Relaxed structures from a DFT study of N in place of O at the 180° domain wall on (010) in polar orthorhombic (Pca21) HfO2

They can include metastable forms and reference structures, such as a clean host or a free molecule. Learned potentials proposed many of the starting structures, and made any amorphous part.

The defect with the wall at one place (Hf144NO287, charge -1), relaxed in r2SCAN+rVV10:
432
Lattice="10.0866 5.2312 0 0 10.4624 0 -0.0006 0.0002 45.3435" pbc="T T T"
O 1.255 1.066 -0.004
O 3.776 4.084 -0.004
O 1.255 6.297 -0.004
O 6.299 6.297 -0.004
O 3.777 6.782 -0.004
O 8.82 6.782 -0.004
O 3.776 9.315 -0.004
O 6.299 11.528 -0.004
O 3.777 12.014 -0.004
O 8.82 12.014 -0.004
Hf 0.071 2.526 1.213
Hf 2.593 5.322 1.213
Hf 7.636 5.322 1.214
Hf 0.071 7.758 1.213
Hf 5.115 7.758 1.213
Hf 2.593 10.553 1.213
Hf 7.636 10.553 1.213
Hf 5.115 12.989 1.213
O 1.793 1.889 2.233
O 4.314 5.96 2.234
O 9.358 5.96 2.233
O 1.793 7.12 2.233
O 6.836 7.12 2.233
O 4.314 11.191 2.234
O 9.358 11.191 2.233
O 6.836 12.351 2.233
O 4.238 3.379 2.82
O 1.716 4.47 2.82
O 6.759 4.47 2.82
O 4.238 8.61 2.82
O 9.281 8.61 2.82
O 1.716 9.701 2.82
O 6.76 9.701 2.82
O 9.281 13.841 2.819
Hf 2.513 2.767 3.882
Hf 5.035 5.082 3.882
Hf 2.513 7.998 3.882
Hf 7.556 7.998 3.882
Hf 5.035 10.313 3.882
Hf 10.078 10.314 3.882
Hf 7.556 13.229 3.882
Hf 10.078 15.545 3.882
O 1.27 1.198 4.866
O 1.27 6.43 4.867
O 6.314 6.429 4.867
O 3.792 6.651 4.867
O 8.835 6.651 4.867
O 6.314 11.661 4.867
O 3.792 11.882 4.867
O 8.835 11.882 4.867
O 1.265 3.823 5.235
O 6.308 3.823 5.236
O 3.787 4.026 5.236
O 1.265 9.055 5.235
O 6.308 9.054 5.236
O 3.787 9.257 5.236
O 8.83 9.257 5.235
O 8.83 14.488 5.235
Hf 0.005 2.455 6.232
Hf 2.527 5.394 6.232
Hf 7.571 5.394 6.233
Hf 0.005 7.686 6.232
Hf 5.049 7.686 6.233
Hf 2.527 10.625 6.232
Hf 7.571 10.625 6.233
Hf 5.049 12.917 6.233
O 1.819 1.92 7.216
O 4.34 5.93 7.216
O 9.384 5.93 7.216
O 1.819 7.151 7.216
O 6.862 7.15 7.216
O 4.34 11.161 7.216
O 9.384 11.161 7.216
O 6.862 12.382 7.216
O 4.335 3.317 7.913
O 1.813 4.532 7.913
O 6.856 4.532 7.913
O 4.335 8.548 7.913
O 9.378 8.548 7.913
O 1.813 9.764 7.913
O 6.857 9.764 7.913
O 9.378 13.78 7.913
Hf 2.523 2.778 8.914
Hf 0.002 5.072 8.914
Hf 5.045 5.072 8.914
Hf 2.523 8.009 8.914
Hf 7.566 8.009 8.914
Hf 0.002 10.303 8.914
Hf 5.045 10.303 8.914
Hf 7.566 13.241 8.914
O 1.268 1.207 9.892
O 1.268 6.439 9.892
O 6.311 6.438 9.894
O 3.79 6.643 9.894
O 8.833 6.642 9.893
O 6.311 11.67 9.893
O 3.79 11.874 9.893
O 8.833 11.874 9.892
O 1.26 3.817 10.262
O 6.303 3.817 10.264
O 3.782 4.033 10.263
O 1.26 9.048 10.262
O 6.303 9.048 10.263
O 3.782 9.264 10.263
O 8.825 9.264 10.263
O 8.825 14.495 10.262
Hf 2.51 5.383 11.264
Hf 7.554 5.382 11.264
Hf 5.032 7.699 11.265
Hf 10.075 7.698 11.264
Hf 2.51 10.614 11.264
Hf 7.553 10.614 11.264
Hf 5.031 12.929 11.264
Hf 10.075 12.929 11.264
O 1.727 1.865 12.301
O 4.244 5.988 12.306
O 9.291 5.985 12.302
O 1.724 7.095 12.304
O 6.767 7.095 12.304
O 4.246 11.217 12.303
O 9.29 11.216 12.301
O 6.768 12.326 12.304
O 4.303 3.344 12.9
O 1.78 4.506 12.898
O 6.824 4.507 12.901
O 4.304 8.576 12.9
O 9.345 8.573 12.9
O 1.781 9.737 12.898
O 6.824 9.738 12.9
O 9.344 13.805 12.898
Hf 2.577 2.709 13.934
Hf 0.056 5.144 13.934
Hf 5.1 5.144 13.935
Hf 2.58 7.938 13.935
Hf 7.619 7.939 13.935
Hf 0.056 10.372 13.933
Hf 5.1 10.376 13.936
Hf 7.62 13.169 13.936
O 1.269 1.147 15.114
O 1.229 3.683 15.136
O 6.272 3.682 15.139
O 3.75 4.172 15.136
O 1.267 6.378 15.123
O 6.31 6.38 15.125
O 3.788 6.706 15.128
O 8.831 6.701 15.122
O 1.23 8.91 15.135
O 6.271 8.914 15.138
O 3.75 9.402 15.138
O 8.792 9.402 15.135
O 6.312 11.61 15.124
O 3.79 11.937 15.122
O 8.834 11.934 15.119
O 8.794 14.629 15.137
Hf 4.944 2.709 16.372
Hf 2.424 5.145 16.372
Hf 7.468 5.143 16.368
Hf 4.946 7.942 16.375
Hf 9.985 7.941 16.366
Hf 2.422 10.379 16.367
Hf 7.466 10.373 16.372
Hf 9.99 13.165 16.369
O 3.228 3.353 17.372
O 0.707 4.5 17.377
O 5.751 4.506 17.377
O 3.232 8.587 17.382
O 8.266 8.576 17.371
O 0.708 9.73 17.369
O 5.75 9.739 17.379
O 8.275 13.814 17.377
O 0.806 1.841 17.933
O 3.333 11.242 17.944
O 8.379 11.242 17.943
O 3.329 6.008 17.954
O 8.363 6.006 17.955
O 0.811 7.074 17.951
O 5.847 7.084 17.959
O 5.85 12.312 17.954
Hf 2.514 2.469 19.031
Hf 0 5.376 19.041
Hf 5.044 5.391 19.035
Hf 10.079 5.377 19.025
Hf 2.519 7.704 19.037
Hf 7.568 7.7 19.045
Hf 5.032 10.619 19.038
Hf 7.566 12.924 19.033
O 1.248 3.817 20.009
O 6.287 3.818 20.006
O 3.766 4.039 20.001
O 1.231 9.039 19.999
O 6.269 9.047 20.005
O 3.746 9.284 20.02
O 8.783 9.275 19.981
O 8.805 14.484 20.003
O 1.254 1.191 20.328
O 1.253 6.446 20.378
O 6.293 6.447 20.385
O 3.772 6.645 20.38
O 8.814 6.623 20.387
O 6.293 11.673 20.377
O 3.768 11.886 20.377
O 8.814 11.861 20.377
Hf 5.033 2.784 21.383
Hf 2.51 5.067 21.376
Hf 7.553 5.064 21.375
Hf 5.023 8.023 21.387
Hf 10.084 7.99 21.416
Hf 2.477 10.319 21.396
Hf 7.554 10.296 21.375
Hf 10.075 13.234 21.379
O 5.727 4.55 22.346
O 0.682 4.576 22.336
O 8.224 8.531 22.333
O 0.684 9.728 22.349
O 8.246 13.757 22.343
O 3.24 3.332 22.36
O 3.201 8.541 22.352
O 5.737 9.775 22.354
N 0.715 1.895 23.064
O 3.218 5.931 23.07
O 8.212 5.895 23.093
O 0.697 7.155 23.08
O 5.731 7.167 23.077
O 3.284 11.149 23.054
O 8.27 11.148 23.073
O 5.766 12.39 23.066
Hf 0.019 0.222 24.036
Hf 2.476 2.419 24.01
Hf 0.017 5.396 24.058
Hf 5.046 5.4 24.055
Hf 2.527 7.686 24.057
Hf 7.584 7.669 24.05
Hf 5.065 10.641 24.06
Hf 7.587 12.909 24.061
O 6.31 3.841 25.016
O 1.279 3.866 25.032
O 3.8 4.028 25.044
O 1.28 9.089 25.024
O 6.324 9.072 25.023
O 3.803 9.233 25.017
O 8.839 9.226 25.019
O 8.827 14.444 25.029
O 1.27 6.471 25.432
O 6.305 6.457 25.428
O 3.786 6.63 25.427
O 8.822 6.609 25.447
O 6.32 11.696 25.432
O 3.79 11.838 25.429
O 8.839 11.836 25.436
O 1.269 1.233 25.501
Hf 0.016 2.782 26.377
Hf 5.035 2.787 26.371
Hf 2.531 5.064 26.379
Hf 7.574 5.052 26.376
Hf 0.011 8.028 26.375
Hf 5.056 8.016 26.378
Hf 2.539 10.293 26.381
Hf 7.579 10.288 26.383
O 3.211 3.303 27.379
O 0.693 4.541 27.377
O 5.74 4.539 27.374
O 3.225 8.533 27.375
O 8.258 8.534 27.373
O 0.702 9.766 27.386
O 5.737 9.777 27.369
O 8.266 13.765 27.381
O 0.671 1.94 28.119
O 3.212 5.917 28.102
O 8.248 5.909 28.103
O 0.688 7.159 28.098
O 5.733 7.162 28.098
O 3.204 11.147 28.108
O 8.247 11.144 28.104
O 5.725 12.395 28.097
Hf -0.001 0.171 29.066
Hf 2.517 2.445 29.068
Hf 0 5.403 29.065
Hf 5.044 5.401 29.062
Hf 2.52 7.676 29.063
Hf 7.568 7.672 29.064
Hf 5.043 10.636 29.063
Hf 7.561 12.907 29.064
O 1.265 3.844 30.047
O 6.307 3.841 30.044
O 3.786 4.006 30.044
O 1.265 9.071 30.047
O 6.308 9.072 30.04
O 3.787 9.237 30.043
O 8.83 9.235 30.043
O 8.828 14.467 30.046
O 6.298 6.455 30.448
O 3.776 6.624 30.45
O 6.297 11.686 30.449
O 8.818 11.854 30.449
O 1.255 1.223 30.455
O 1.254 6.455 30.45
O 8.818 6.621 30.453
O 3.776 11.854 30.452
Hf 0 2.785 31.399
Hf 5.042 2.785 31.399
Hf 2.522 5.063 31.399
Hf 7.564 5.061 31.399
Hf -0.001 8.016 31.399
Hf 5.044 8.016 31.397
Hf 2.522 10.292 31.399
Hf 7.565 10.292 31.397
O 3.211 3.306 32.394
O 0.69 4.541 32.395
O 5.732 4.541 32.394
O 3.213 8.537 32.394
O 8.254 8.537 32.393
O 0.69 9.771 32.396
O 5.733 9.772 32.392
O 8.254 13.768 32.395
O 0.68 1.931 33.118
O 3.203 5.917 33.117
O 8.246 5.916 33.117
O 0.682 7.161 33.116
O 5.725 7.161 33.115
O 3.203 11.148 33.117
O 8.246 11.148 33.115
O 5.725 12.392 33.116
Hf 2.514 2.446 34.085
Hf 5.036 5.402 34.085
Hf 10.08 5.401 34.085
Hf 2.515 7.677 34.085
Hf 7.558 7.677 34.084
Hf 5.036 10.632 34.084
Hf 10.079 10.632 34.085
Hf 7.558 12.908 34.085
O 1.256 3.839 35.062
O 6.3 3.839 35.062
O 3.778 4.008 35.062
O 1.256 9.07 35.063
O 6.3 9.07 35.061
O 3.778 9.239 35.062
O 8.821 9.239 35.062
O 8.821 14.47 35.062
O 1.249 1.222 35.465
O 1.249 6.453 35.465
O 6.293 6.453 35.464
O 3.771 6.626 35.464
O 8.814 6.625 35.465
O 6.292 11.684 35.464
O 3.771 11.857 35.464
O 8.814 11.856 35.464
Hf 5.038 2.784 36.42
Hf 2.516 5.063 36.421
Hf 7.559 5.063 36.421
Hf 5.038 8.015 36.421
Hf 10.081 8.015 36.421
Hf 2.516 10.295 36.421
Hf 7.559 10.294 36.42
Hf 10.081 13.246 36.421
O 3.214 3.311 37.417
O 0.693 4.536 37.417
O 5.736 4.536 37.417
O 3.215 8.542 37.417
O 8.258 8.542 37.417
O 0.693 9.767 37.417
O 5.736 9.767 37.417
O 8.258 13.773 37.417
O 0.681 1.925 38.127
O 3.203 5.922 38.127
O 8.246 5.922 38.127
O 0.681 7.156 38.127
O 5.724 7.156 38.127
O 3.203 11.153 38.127
O 8.246 11.153 38.127
O 5.724 12.387 38.127
Hf 2.504 2.452 39.104
Hf 5.025 5.395 39.104
Hf 10.069 5.395 39.104
Hf 2.504 7.683 39.104
Hf 7.547 7.683 39.104
Hf 5.025 10.627 39.104
Hf 10.069 10.626 39.104
Hf 7.547 12.914 39.104
O 1.245 3.825 40.098
O 6.288 3.825 40.098
O 3.767 4.023 40.098
O 1.245 9.056 40.098
O 6.288 9.056 40.098
O 3.767 9.254 40.098
O 8.81 9.254 40.098
O 8.81 14.485 40.098
O 1.24 1.199 40.47
O 1.24 6.43 40.471
O 6.284 6.431 40.471
O 3.762 6.648 40.471
O 8.805 6.648 40.471
O 6.284 11.662 40.471
O 3.762 11.879 40.471
O 8.805 11.879 40.47
Hf 5.041 2.767 41.453
Hf 2.519 5.081 41.453
Hf 7.562 5.081 41.453
Hf 5.04 7.998 41.453
Hf 10.084 7.998 41.453
Hf 2.519 10.312 41.453
Hf 7.562 10.312 41.453
Hf 10.084 13.229 41.453
O 3.313 3.377 42.514
O 0.791 4.471 42.513
O 5.835 4.471 42.514
O 3.313 8.608 42.514
O 8.356 8.608 42.513
O 0.791 9.702 42.514
O 5.835 9.702 42.514
O 8.356 13.839 42.514
O 0.715 1.889 43.103
O 3.236 5.958 43.103
O 8.28 5.958 43.103
O 0.715 7.121 43.103
O 5.758 7.121 43.103
O 3.236 11.189 43.103
O 8.28 11.189 43.103
O 5.758 12.352 43.103
Hf 2.438 2.526 44.122
Hf 4.96 5.322 44.122
Hf 10.003 5.322 44.122
Hf 2.438 7.757 44.122
Hf 7.481 7.757 44.122
Hf 4.96 10.553 44.122
Hf 10.003 10.553 44.122
Hf 7.481 12.988 44.122
O 1.254 3.764 45.338
O 6.297 3.764 45.339
O 1.254 8.995 45.339
O 6.298 8.995 45.339
O 8.819 9.316 45.339
O 8.819 14.547 45.339

The defect with the wall at one place (Hf144NO287, charge -1), relaxed in r2SCAN+rVV10:
432
Lattice="10.0866 5.2312 0 0 10.4624 0 -0.0006 0.0002 45.3435" pbc="T T T"
O 1.258 1.067 -0.003
O 3.776 4.086 -0.004
O 1.258 6.298 -0.003
O 6.301 6.298 -0.003
O 3.775 9.317 -0.004
O 8.819 9.317 -0.004
O 6.301 11.53 -0.003
O 8.819 14.548 -0.004
Hf 0.073 2.529 1.215
Hf 2.597 5.325 1.215
Hf 7.64 5.325 1.216
Hf 0.073 7.76 1.215
Hf 5.117 7.76 1.215
Hf 2.597 10.557 1.215
Hf 7.64 10.557 1.216
Hf 5.117 12.991 1.215
O 1.798 1.894 2.232
O 4.319 5.963 2.233
O 9.362 5.963 2.233
O 1.798 7.126 2.232
O 6.841 7.125 2.232
O 4.319 11.194 2.233
O 9.362 11.194 2.233
O 6.841 12.357 2.232
O 4.241 3.383 2.821
O 1.719 4.474 2.82
O 6.762 4.475 2.821
O 4.241 8.614 2.82
O 9.284 8.614 2.82
O 1.719 9.706 2.82
O 6.762 9.706 2.821
O 9.284 13.845 2.82
Hf 2.515 2.772 3.883
Hf 5.037 5.086 3.884
Hf 2.515 8.003 3.883
Hf 7.558 8.003 3.884
Hf 5.037 10.317 3.884
Hf 10.08 10.317 3.884
Hf 7.558 13.234 3.884
Hf 10.08 15.548 3.884
O 1.273 1.205 4.864
O 1.273 6.436 4.864
O 6.317 6.436 4.865
O 3.795 6.654 4.864
O 8.838 6.654 4.864
O 6.317 11.667 4.864
O 3.795 11.885 4.864
O 8.838 11.886 4.864
O 1.267 3.831 5.236
O 6.31 3.83 5.237
O 3.788 4.029 5.236
O 1.267 9.062 5.236
O 6.31 9.062 5.237
O 3.788 9.26 5.236
O 8.831 9.26 5.236
O 8.831 14.491 5.236
Hf 0.01 2.458 6.233
Hf 2.531 5.402 6.232
Hf 7.575 5.402 6.233
Hf 0.01 7.689 6.233
Hf 5.053 7.689 6.233
Hf 2.532 10.633 6.232
Hf 7.575 10.633 6.233
Hf 5.053 12.921 6.233
O 1.832 1.932 7.208
O 4.353 5.929 7.209
O 9.397 5.929 7.208
O 1.832 7.163 7.208
O 6.875 7.162 7.209
O 4.354 11.16 7.208
O 9.397 11.16 7.208
O 6.875 12.394 7.208
O 4.343 3.319 7.917
O 1.82 4.542 7.916
O 6.864 4.542 7.918
O 4.343 8.551 7.917
O 9.385 8.55 7.917
O 1.82 9.773 7.917
O 6.864 9.774 7.917
O 9.385 13.781 7.917
Hf 2.521 2.79 8.916
Hf -0.001 5.072 8.916
Hf 5.043 5.072 8.916
Hf 2.521 8.022 8.916
Hf 7.564 8.021 8.916
Hf -0.001 10.303 8.916
Hf 5.043 10.303 8.917
Hf 7.564 13.253 8.916
O 1.267 1.228 9.871
O 1.267 6.459 9.872
O 6.31 6.459 9.874
O 3.789 6.636 9.873
O 8.832 6.635 9.873
O 6.311 11.69 9.873
O 3.789 11.867 9.871
O 8.832 11.866 9.872
O 1.258 3.845 10.27
O 6.302 3.845 10.273
O 3.78 4.019 10.271
O 1.259 9.076 10.271
O 6.302 9.076 10.272
O 3.78 9.249 10.272
O 8.823 9.249 10.272
O 8.823 14.48 10.271
Hf 0.001 2.457 11.254
Hf 2.521 5.408 11.252
Hf 7.566 5.407 11.255
Hf 0.001 7.686 11.253
Hf 5.044 7.687 11.254
Hf 2.522 10.64 11.252
Hf 7.566 10.639 11.254
Hf 5.043 12.918 11.254
O 1.829 1.936 12.221
O 4.344 5.934 12.23
O 9.393 5.93 12.223
O 1.825 7.164 12.227
O 6.867 7.162 12.229
O 4.349 11.162 12.225
O 9.39 11.162 12.226
O 6.868 12.395 12.228
O 4.346 3.323 12.935
O 1.819 4.546 12.933
O 6.868 4.546 12.94
O 4.346 8.552 12.938
O 9.386 8.551 12.937
O 1.824 9.776 12.934
O 6.866 9.776 12.938
O 9.386 13.78 12.934
Hf 2.523 2.792 13.933
Hf 0 5.077 13.94
Hf 5.048 5.082 13.938
Hf 2.528 8.019 13.936
Hf 7.565 8.019 13.939
Hf 0.001 10.306 13.934
Hf 5.047 10.31 13.937
Hf 7.569 13.246 13.94
O 1.268 1.218 14.891
O 1.276 6.447 14.909
O 6.312 6.453 14.915
O 8.833 6.645 14.901
O 3.798 6.657 14.915
O 6.316 11.677 14.91
O 3.792 11.879 14.898
O 8.839 11.876 14.908
O 1.256 3.832 15.276
O 6.302 3.827 15.284
O 3.778 4.044 15.274
O 1.258 9.056 15.274
O 6.302 9.058 15.285
O 3.783 9.272 15.287
O 8.82 9.266 15.283
O 8.823 14.497 15.281
Hf 2.516 5.399 16.288
Hf 7.555 5.391 16.281
Hf 5.032 7.716 16.302
Hf 10.077 7.706 16.278
Hf 2.508 10.63 16.279
Hf 7.548 10.613 16.301
Hf 5.029 12.932 16.279
Hf 10.083 12.93 16.283
O 1.749 1.893 17.278
O 4.252 6.006 17.325
O 9.305 5.981 17.299
O 1.735 7.112 17.329
O 6.773 7.103 17.328
O 4.246 11.227 17.317
O 9.298 11.21 17.314
O 6.764 12.332 17.321
O 4.31 3.38 17.892
O 1.775 4.522 17.911
O 6.84 4.514 17.923
O 4.301 8.597 17.944
O 9.346 8.562 17.92
O 1.769 9.741 17.9
O 6.817 9.744 17.932
O 9.339 13.795 17.912
Hf 2.591 2.724 18.929
Hf 5.114 5.152 18.948
Hf 0.041 10.36 18.938
Hf 0.05 5.132 18.952
Hf 7.611 7.939 18.976
Hf 2.577 7.985 18.968
Hf 5.063 10.403 18.99
Hf 7.617 13.16 18.956
O 1.302 1.141 20.034
O 6.32 6.38 20.14
O 8.843 6.668 20.145
O 8.786 9.383 20.143
O 8.827 11.901 20.118
O 3.842 12.011 20.071
O 1.255 3.691 20.154
O 6.271 3.677 20.153
O 3.762 4.199 20.151
O 1.252 6.382 20.158
O 3.777 6.744 20.163
O 1.209 8.927 20.168
O 6.249 8.921 20.167
O 3.706 9.474 20.205
O 6.323 11.601 20.172
O 8.797 14.597 20.153
Hf 4.953 2.695 21.4
Hf 7.481 5.128 21.368
Hf 2.439 5.154 21.382
Hf 10.05 7.896 21.384
Hf 4.907 7.985 21.411
Hf 7.49 10.36 21.381
Hf 9.997 13.114 21.376
Hf 2.267 10.441 21.495
O 3.297 3.41 22.422
O 0.75 4.454 22.414
O 5.778 4.505 22.395
O 8.326 8.548 22.401
O 3.221 8.635 22.439
O 0.669 9.569 22.448
O 5.823 9.706 22.438
O 8.269 13.771 22.376
N 0.975 1.633 22.811
O 3.504 11.277 22.884
O 3.349 6.03 22.967
O 8.33 5.961 23.003
O 0.837 7.016 22.967
O 5.83 7.098 22.987
O 8.41 11.214 22.97
O 5.906 12.309 22.982
Hf 0.009 0.188 24.022
Hf 2.503 2.415 23.968
Hf 0.022 5.357 24.044
Hf 5.048 5.378 24.033
Hf 2.521 7.692 24.05
Hf 7.563 7.69 24.027
Hf 5.08 10.623 24.048
Hf 7.593 12.921 24.044
O 1.267 3.8 25.024
O 6.304 3.807 25.029
O 1.263 9.051 25.043
O 8.825 9.245 25.035
O 3.788 9.269 25.035
O 8.82 14.466 25.038
O 3.795 4.052 25.058
O 6.311 9.039 25.051
O 1.239 1.214 25.44
O 1.252 6.435 25.41
O 6.288 6.429 25.407
O 3.768 6.645 25.407
O 8.81 6.631 25.4
O 6.304 11.673 25.42
O 8.826 11.843 25.411
O 3.765 11.857 25.385
Hf 0.001 2.769 26.381
Hf 5.023 2.777 26.371
Hf 2.519 5.057 26.379
Hf 7.558 5.053 26.373
Hf 5.036 8.006 26.384
Hf 2.516 10.298 26.381
Hf 7.566 10.286 26.388
Hf 10.079 13.24 26.38
O 3.212 3.301 27.384
O 0.691 4.529 27.375
O 5.743 4.526 27.381
O 3.217 8.538 27.381
O 8.262 8.533 27.383
O 0.696 9.759 27.387
O 5.739 9.764 27.384
O 8.263 13.763 27.384
O 0.686 1.921 28.102
O 3.218 5.917 28.088
O 8.256 5.914 28.086
O 0.693 7.146 28.091
O 5.736 7.149 28.091
O 3.214 11.15 28.091
O 8.255 11.146 28.097
O 5.729 12.385 28.09
Hf 2.515 2.44 29.068
Hf 5.04 5.392 29.061
Hf 10.08 5.394 29.065
Hf 2.516 7.672 29.063
Hf 7.561 7.67 29.064
Hf 5.039 10.629 29.064
Hf 10.082 10.625 29.063
Hf 7.555 12.904 29.063
O 1.258 3.835 30.045
O 6.3 3.833 30.047
O 3.779 4.003 30.045
O 1.258 9.063 30.046
O 6.302 9.063 30.044
O 3.779 9.235 30.044
O 8.824 9.233 30.045
O 8.821 14.465 30.046
O 1.249 6.447 30.446
O 6.292 6.446 30.445
O 3.771 6.619 30.445
O 8.813 6.618 30.447
O 6.292 11.679 30.447
O 8.814 11.85 30.446
O 3.77 11.85 30.449
O 1.249 1.216 30.45
Hf 5.036 2.779 31.401
Hf 2.516 5.058 31.4
Hf 7.558 5.057 31.401
Hf 5.037 8.01 31.398
Hf 10.08 8.011 31.4
Hf 2.516 10.287 31.401
Hf 7.559 10.288 31.399
Hf 10.079 13.241 31.399
O 3.206 3.301 32.394
O 0.685 4.536 32.394
O 5.727 4.536 32.395
O 3.208 8.532 32.394
O 8.25 8.532 32.394
O 0.685 9.766 32.395
O 5.728 9.767 32.394
O 8.249 13.763 32.395
O 0.677 1.925 33.116
O 3.2 5.914 33.115
O 8.243 5.913 33.115
O 0.679 7.155 33.114
O 5.722 7.155 33.114
O 3.199 11.144 33.115
O 8.243 11.144 33.114
O 5.721 12.387 33.115
Hf 2.51 2.442 34.086
Hf 5.032 5.397 34.086
Hf 10.076 5.397 34.086
Hf 2.51 7.673 34.086
Hf 7.554 7.673 34.086
Hf 5.032 10.627 34.086
Hf 10.075 10.628 34.086
Hf 7.554 12.904 34.087
O 1.252 3.835 35.062
O 6.295 3.835 35.062
O 3.773 4.004 35.062
O 1.252 9.066 35.062
O 6.295 9.066 35.062
O 3.773 9.236 35.062
O 8.816 9.235 35.062
O 8.816 14.466 35.062
O 1.246 1.218 35.464
O 1.246 6.449 35.463
O 6.289 6.449 35.464
O 3.767 6.622 35.464
O 8.811 6.622 35.464
O 6.289 11.68 35.464
O 3.767 11.853 35.464
O 8.811 11.853 35.464
Hf 5.034 2.78 36.422
Hf 2.512 5.06 36.422
Hf 7.556 5.06 36.422
Hf 5.034 8.011 36.422
Hf 10.077 8.011 36.422
Hf 2.512 10.291 36.422
Hf 7.556 10.291 36.422
Hf 10.077 13.242 36.422
O 3.211 3.308 37.417
O 0.689 4.533 37.417
O 5.732 4.533 37.417
O 3.211 8.539 37.417
O 8.254 8.539 37.417
O 0.689 9.764 37.417
O 5.732 9.764 37.417
O 8.254 13.77 37.417
O 0.679 1.922 38.127
O 3.201 5.92 38.127
O 8.244 5.92 38.127
O 0.679 7.153 38.127
O 5.722 7.153 38.127
O 3.201 11.151 38.127
O 8.244 11.151 38.127
O 5.722 12.384 38.127
Hf 2.501 2.45 39.106
Hf 5.023 5.393 39.106
Hf 10.066 5.393 39.106
Hf 2.501 7.681 39.106
Hf 7.545 7.681 39.106
Hf 5.023 10.624 39.106
Hf 10.066 10.624 39.106
Hf 7.545 12.912 39.106
O 1.242 3.823 40.098
O 6.285 3.823 40.098
O 3.764 4.021 40.098
O 1.242 9.054 40.098
O 6.285 9.054 40.098
O 3.764 9.252 40.098
O 8.807 9.252 40.098
O 8.807 14.483 40.098
O 1.239 1.198 40.47
O 1.239 6.429 40.47
O 6.282 6.429 40.47
O 3.761 6.646 40.47
O 8.804 6.646 40.47
O 6.282 11.66 40.47
O 3.761 11.877 40.47
O 8.804 11.877 40.47
Hf 5.039 2.765 41.455
Hf 2.517 5.08 41.456
Hf 7.561 5.08 41.456
Hf 5.039 7.997 41.455
Hf 10.082 7.997 41.455
Hf 2.517 10.311 41.456
Hf 7.561 10.311 41.456
Hf 10.082 13.228 41.455
O 3.311 3.375 42.513
O 0.789 4.471 42.513
O 5.832 4.47 42.513
O 3.311 8.606 42.513
O 8.354 8.606 42.513
O 0.789 9.702 42.513
O 5.832 9.702 42.513
O 8.354 13.837 42.513
O 0.716 1.889 43.103
O 3.237 5.957 43.104
O 8.281 5.957 43.103
O 0.716 7.12 43.103
O 5.76 7.12 43.103
O 3.237 11.188 43.104
O 8.281 11.188 43.103
O 5.76 12.351 43.103
Hf 2.439 2.526 44.124
Hf 4.962 5.322 44.125
Hf 10.005 5.322 44.125
Hf 2.439 7.757 44.124
Hf 7.482 7.757 44.124
Hf 4.962 10.553 44.125
Hf 10.005 10.554 44.125
Hf 7.482 12.989 44.124
O 1.253 3.766 45.336
O 6.296 3.766 45.336
O 3.78 6.784 45.339
O 8.823 6.784 45.339
O 1.253 8.997 45.336
O 6.296 8.997 45.336
O 3.78 12.015 45.339
O 8.823 12.015 45.339
